Relaxed point defects in HfO2 (Pca21)

Each is one defect in a periodic cell, named by the atoms that it adds and removes. Nearby atoms may have rearranged, and its site needn't be the most stable one. Unless it was free, the lattice is the bulk crystal's, which may come from another functional.

One interstitial Cu atom (CuHf16O32), relaxed in r2SCAN with the lattice free:
49
Lattice="4.8288 5.1831 4.6596 5.7528 5.1727 -5.6055 -21.1981 -10.3206 1.902" pbc="T T T"
O 5.126 4.805 -4.436
O -5.462 -0.363 -3.499
O 0.806 2.16 -3.362
O -9.671 -2.807 -2.585
Hf -0.008 3.597 -2.22
Hf -2.658 1.547 -2.047
Hf -5.313 -1.489 -1.785
O 3.966 5.256 -1.726
O 6.751 7.851 -1.423
Hf -10.699 -1.476 -1.264
O -1.312 0.067 -1.244
O -3.945 0.004 -1.057
Hf -13.318 -3.591 -1.007
O 1.528 2.632 -0.976
Hf -15.928 -6.634 -0.833
O -6.613 0.08 -0.783
O -1.121 2.56 -0.751
O -3.762 2.662 -0.554
Hf 5.49 6.266 -0.454
O -6.448 -2.585 -0.267
O -11.956 -5.158 -0.249
Hf 2.852 4.148 -0.215
O -9.09 -2.516 -0.062
O -14.598 -5.158 -0.033
Hf 0.23 1.082 0.026
Hf -2.445 -1.044 0.261
O -11.826 -2.515 0.363
Hf -5.01 1.144 0.364
O -17.016 -7.749 0.68
Hf -7.748 -1.035 0.706
O 4.645 4.801 0.688
Hf -10.408 -4.028 0.946
O 2.011 5.675 0.864
Hf -13.043 -6.202 1.227
O -3.274 0.473 1.382
O -5.859 -0.422 1.576
O 2.895 3.137 1.558
O 0.344 2.205 1.75
O -8.561 0.454 1.891
O -2.265 3.024 1.983
O -13.88 -4.717 2.353
O -7.576 -2.134 2.445
O -10.25 -2.932 2.693
Cu -6.119 1.086 2.79
O -12.94 -2.092 2.976
Hf -3.108 1.568 3.123
Hf -13.729 -3.617 4.085
O -4.449 -0.018 4.088
O -15.028 -5.171 5.097
